Relaxed structures from a DFT study of one Cs atom on free-standing monolayer 1H-TaS2 with one S vacancy in the upper face

They can include metastable forms and reference structures, such as a clean host or a free molecule. Learned potentials proposed many of the starting structures, and made any amorphous part.

A slab (CsS31Ta16), relaxed in rev-vdW-DF2:
48
Lattice="13.3021 0 0 -6.6511 11.52 0 0 0 17" pbc="T T F"
S 9.917 0.002 5.545
S -1.685 2.937 5.543
S 1.668 2.931 5.535
S -4.946 8.609 5.536
S 4.947 8.617 5.537
S -3.272 11.512 5.547
S 5.011 2.894 5.583
S 8.289 2.897 5.586
S 6.652 5.737 5.587
S -3.326 5.763 5.641
S -0.007 5.753 5.591
S 3.324 5.762 5.641
S -1.667 8.651 5.605
S 1.665 8.657 5.596
S 6.648 0.01 5.652
S -0.008 0.017 6.218
Ta 1.917 1.103 7.102
Ta 11.384 1.114 7.108
Ta -0.002 3.838 7.144
Ta 5.041 6.729 7.148
Ta 6.668 9.325 7.082
Ta 3.323 9.615 7.14
Ta 4.968 1.017 7.176
Ta 8.33 1.019 7.176
Ta 3.352 3.784 7.154
Ta 6.649 3.839 7.163
Ta 9.939 3.802 7.17
Ta -1.632 6.739 7.171
Ta 1.622 6.747 7.153
Ta 8.273 6.721 7.16
Ta -3.32 9.605 7.154
Ta 0.003 9.576 7.179
S 6.647 0.009 8.714
S -1.641 2.884 8.742
S 1.635 2.879 8.738
S 0.003 5.741 8.733
S 6.657 5.75 8.746
S -3.33 5.768 8.705
S 3.318 5.759 8.682
S -4.986 8.672 8.736
S -1.681 8.655 8.742
S 1.688 8.652 8.738
S 4.985 8.684 8.727
S -3.346 11.506 8.744
S 3.339 11.506 8.743
S 4.997 2.901 8.761
S 8.293 2.898 8.763
Cs 4.873 6.632 11.465

A slab (CsS31Ta16), relaxed in rev-vdW-DF2:
48
Lattice="13.3021 0 0 -6.6511 11.52 0 0 0 17" pbc="T T F"
S 1.678 2.922 5.53
S 11.612 2.923 5.532
S -4.956 8.589 5.531
S 4.951 8.591 5.53
S -3.271 11.499 5.524
S 3.264 11.503 5.526
S 6.648 0.002 5.628
S 5.012 2.887 5.573
S 8.281 2.885 5.574
S 0.001 5.744 5.583
S 3.339 5.745 5.629
S 6.645 5.724 5.578
S 9.958 5.747 5.627
S -1.669 8.644 5.576
S 1.672 8.645 5.574
S 6.643 11.503 6.188
Ta 1.91 1.071 7.072
Ta 11.39 1.08 7.079
Ta -0.004 3.82 7.118
Ta -1.653 6.731 7.134
Ta 1.654 6.737 7.135
Ta 6.655 9.299 7.092
Ta -3.329 9.586 7.132
Ta 3.336 9.595 7.131
Ta 4.969 1.005 7.158
Ta 8.331 1.007 7.159
Ta 3.36 3.783 7.152
Ta 6.648 3.833 7.164
Ta 9.933 3.789 7.153
Ta 5.049 6.712 7.164
Ta 8.252 6.704 7.162
Ta 0.006 9.565 7.15
S -1.646 2.86 8.719
S 1.634 2.854 8.717
S 3.32 5.747 8.693
S 9.978 5.749 8.693
S 0 5.75 8.689
S -1.68 8.64 8.713
S 1.683 8.642 8.715
S -4.981 8.657 8.729
S 4.979 8.663 8.732
S -3.35 11.49 8.72
S -0.004 11.513 8.693
S 3.343 11.493 8.723
S 4.997 2.881 8.752
S 8.296 2.881 8.752
S 6.646 5.736 8.755
Cs 0 4.034 11.476

A slab (CsS31Ta16), relaxed in rev-vdW-DF2:
48
Lattice="13.3021 0 0 -6.6511 11.52 0 0 0 17" pbc="T T F"
S 1.647 2.941 5.939
S 11.577 2.941 5.943
S 4.893 8.564 5.94
S 8.336 8.561 5.939
S -3.281 11.481 5.939
S 3.208 11.484 5.944
S 4.979 2.881 6.02
S 8.247 2.88 6.02
S -0.034 5.741 6.024
S 6.611 5.709 6.02
S -1.693 8.618 6.025
S 1.628 8.619 6.025
S 3.293 5.739 6.077
S 9.936 5.739 6.076
S -0.036 11.506 6.076
S 6.612 11.503 6.607
Ta 1.888 1.088 7.447
Ta 6.62 9.282 7.446
Ta 11.344 1.092 7.455
Ta 4.936 0.994 7.598
Ta 8.295 0.997 7.6
Ta -0.037 3.818 7.555
Ta 3.322 3.777 7.599
Ta 6.614 3.822 7.611
Ta 9.901 3.779 7.6
Ta -1.669 6.71 7.603
Ta 1.601 6.715 7.605
Ta 5.008 6.695 7.599
Ta 8.225 6.688 7.598
Ta -3.353 9.577 7.554
Ta -0.03 9.551 7.603
Ta 3.292 9.584 7.557
S 1.585 2.822 9.144
S 11.64 2.827 9.146
S 3.293 5.739 9.139
S 9.936 5.74 9.139
S 4.966 8.677 9.144
S 8.267 8.674 9.14
S -3.412 11.484 9.141
S -0.038 11.506 9.138
S 3.336 11.487 9.146
S 4.959 2.869 9.192
S 8.266 2.868 9.194
S -0.035 5.703 9.163
S 6.612 5.732 9.193
S -1.727 8.637 9.16
S 1.66 8.639 9.163
Cs 6.604 11.495 11.061

A slab (CsS31Ta16), relaxed in rev-vdW-DF2:
48
Lattice="13.3021 0 0 -6.6511 11.52 0 0 0 17" pbc="T T F"
Cs 6.663 10.778 5.753
S -1.667 2.9 8.018
S 1.657 2.898 8.018
S 5.001 2.892 8.012
S 8.293 2.89 8.012
S 0 5.736 8.044
S 6.646 5.742 8.019
S -4.979 8.627 8.038
S -1.68 8.644 8.047
S 1.683 8.645 8.043
S 4.974 8.63 8.035
S -3.314 11.502 8.018
S 3.306 11.505 8.015
S 6.647 0.003 8.067
S 3.332 5.757 8.078
S 9.965 5.758 8.075
S 6.647 11.513 8.951
Ta 4.972 1.012 9.605
Ta 8.325 1.013 9.605
Ta -0.005 3.837 9.618
Ta 3.362 3.792 9.612
Ta 6.648 3.837 9.595
Ta 9.931 3.797 9.611
Ta -1.641 6.72 9.613
Ta 1.64 6.728 9.614
Ta 5.044 6.705 9.621
Ta 8.257 6.699 9.621
Ta -3.31 9.59 9.625
Ta 0.006 9.575 9.608
Ta 3.316 9.601 9.623
Ta 1.952 1.127 9.662
Ta 11.345 1.13 9.659
Ta 6.652 9.26 9.707
S 6.648 0.004 11.136
S 3.326 5.752 11.145
S 9.972 5.753 11.146
S -1.656 2.919 11.231
S 1.644 2.918 11.233
S 5.009 2.891 11.189
S 8.286 2.89 11.189
S 0 5.747 11.182
S 6.646 5.725 11.197
S -4.936 8.623 11.246
S -1.661 8.637 11.179
S 1.667 8.64 11.181
S 4.929 8.628 11.247
S -3.296 11.488 11.228
S 3.29 11.49 11.227

A slab (CsS31Ta16), relaxed in rev-vdW-DF2:
48
Lattice="13.3021 0 0 -6.6511 11.52 0 0 0 17" pbc="T T F"
Cs -0.026 0.889 5.75
S 1.658 2.911 8.043
S 4.994 2.896 8.035
S 8.286 2.894 8.035
S 11.618 2.913 8.044
S 6.638 5.741 8.035
S -4.976 8.626 8.037
S 4.956 8.628 8.034
S -3.324 11.513 8.037
S 3.303 11.517 8.034
S 6.641 0.009 8.088
S -0.007 5.742 8.063
S 3.323 5.757 8.098
S 9.96 5.758 8.095
S -1.686 8.649 8.063
S 1.675 8.65 8.061
S 13.291 0.003 8.928
Ta 4.964 1.016 9.627
Ta 8.319 1.018 9.627
Ta -0.013 3.848 9.641
Ta 3.355 3.797 9.638
Ta 6.641 3.843 9.617
Ta 9.922 3.804 9.637
Ta -1.65 6.729 9.631
Ta 1.634 6.736 9.633
Ta 5.038 6.713 9.633
Ta 8.247 6.705 9.632
Ta -3.325 9.594 9.636
Ta -0.002 9.581 9.628
Ta 3.318 9.604 9.633
Ta 1.943 1.118 9.69
Ta 11.342 1.121 9.689
Ta 6.646 9.268 9.665
S 6.641 0.008 11.158
S -1.662 2.924 11.249
S 5.003 2.894 11.212
S 8.277 2.893 11.212
S 6.639 5.733 11.214
S -0.007 5.755 11.2
S 3.321 5.76 11.163
S 9.962 5.762 11.164
S -4.959 8.635 11.243
S -1.673 8.645 11.196
S 1.664 8.648 11.198
S 4.94 8.641 11.245
S -3.303 11.488 11.249
S 3.283 11.491 11.249
S 1.634 2.922 11.25

A slab (CsS31Ta16), relaxed in rev-vdW-DF2:
48
Lattice="13.3021 0 0 -6.6511 11.52 0 0 0 17" pbc="T T F"
Cs 5.875 11.093 5.753
S 1.642 2.895 8.032
S 4.984 2.883 8.032
S 8.273 2.88 8.031
S 11.617 2.884 8.031
S 6.626 5.73 8.031
S 4.946 8.613 8.04
S 8.306 8.625 8.034
S -3.322 11.499 8.035
S 3.273 11.505 8.041
S -0.017 5.727 8.057
S 3.313 5.747 8.094
S 9.95 5.747 8.084
S -1.696 8.639 8.059
S 1.662 8.638 8.06
S -0.021 11.518 8.091
S 6.629 11.512 8.933
Ta 4.955 1.008 9.629
Ta 8.304 1.009 9.633
Ta -0.021 3.828 9.631
Ta 3.343 3.784 9.63
Ta 6.63 3.83 9.613
Ta 9.914 3.789 9.623
Ta -1.661 6.714 9.623
Ta 1.621 6.72 9.629
Ta 5.027 6.698 9.634
Ta 8.239 6.695 9.623
Ta -3.334 9.585 9.633
Ta -0.015 9.567 9.627
Ta 3.298 9.59 9.638
Ta 1.935 1.114 9.666
Ta 11.336 1.12 9.687
Ta 6.641 9.26 9.688
S -1.674 2.915 11.246
S 1.624 2.907 11.243
S 4.991 2.887 11.21
S 8.27 2.889 11.208
S -0.021 5.739 11.194
S 3.309 5.747 11.159
S 6.632 5.723 11.208
S 9.951 5.748 11.153
S -4.963 8.618 11.247
S -1.685 8.629 11.192
S 1.649 8.632 11.196
S 4.923 8.626 11.247
S -3.319 11.479 11.242
S -0.023 11.514 11.16
S 3.273 11.48 11.245

A slab (CsS31Ta16), relaxed in rev-vdW-DF2:
48
Lattice="13.3021 0 0 -6.6511 11.52 0 0 0 17" pbc="T T F"
Cs -5.909 11.087 5.752
S -1.669 2.909 8.03
S 1.658 2.894 8.032
S 5.003 2.893 8.03
S 8.293 2.894 8.031
S 6.649 5.743 8.031
S -4.967 8.622 8.044
S 4.975 8.639 8.031
S -3.299 11.513 8.044
S 3.298 11.513 8.029
S 6.648 0.01 8.09
S 0.002 5.739 8.056
S 3.331 5.758 8.087
S 9.968 5.76 8.091
S -1.676 8.649 8.063
S 1.683 8.651 8.056
S -0.002 0.003 8.933
Ta 4.976 1.018 9.633
Ta 8.328 1.019 9.627
Ta -0.006 3.84 9.63
Ta 3.361 3.796 9.625
Ta 6.65 3.842 9.612
Ta 9.934 3.8 9.627
Ta -1.637 6.724 9.627
Ta 1.643 6.733 9.625
Ta 5.045 6.713 9.625
Ta 8.258 6.704 9.633
Ta -3.309 9.592 9.641
Ta 0.011 9.578 9.627
Ta 3.324 9.607 9.63
Ta 1.947 1.129 9.69
Ta 11.348 1.13 9.661
Ta 6.648 9.272 9.69
S 6.651 0.006 11.159
S -1.653 2.919 11.239
S 1.644 2.926 11.248
S 5.008 2.901 11.208
S 8.287 2.897 11.208
S 0.004 5.75 11.194
S 6.644 5.734 11.208
S 3.33 5.759 11.153
S 9.972 5.759 11.159
S -4.945 8.632 11.247
S -1.66 8.64 11.194
S 1.675 8.644 11.194
S 4.94 8.635 11.248
S -3.296 11.488 11.247
S 3.298 11.494 11.239
